Relaxed crystal structures

Ni3GeS (Pmc21), relaxed in r2SCAN:
{"group": "Pmc2_1", "cell": {"a": 3.631, "b": 6.488, "c": 5.724}, "sites": [["Ni", "2a", 0, 0.0827, 0], ["Ni", "2a", 0, 0.3161, 0.415], ["Ni", "2b", 0.5, 0.2013, 0.6889], ["Ge", "2b", 0.5, 0.1466, 0.268], ["S", "2a", 0, 0.3688, 0.7887]]}

MgNiGe (Pnma), relaxed in OFR2:
{"group": "Pnma", "cell": {"a": 6.413, "b": 4.026, "c": 6.847}, "sites": [["Mg", "4c", 0.0029, 0.25, 0.1878], ["Ni", "4c", 0.3455, 0.25, 0.9441], ["Ge", "4c", 0.2096, 0.25, 0.6177]]}
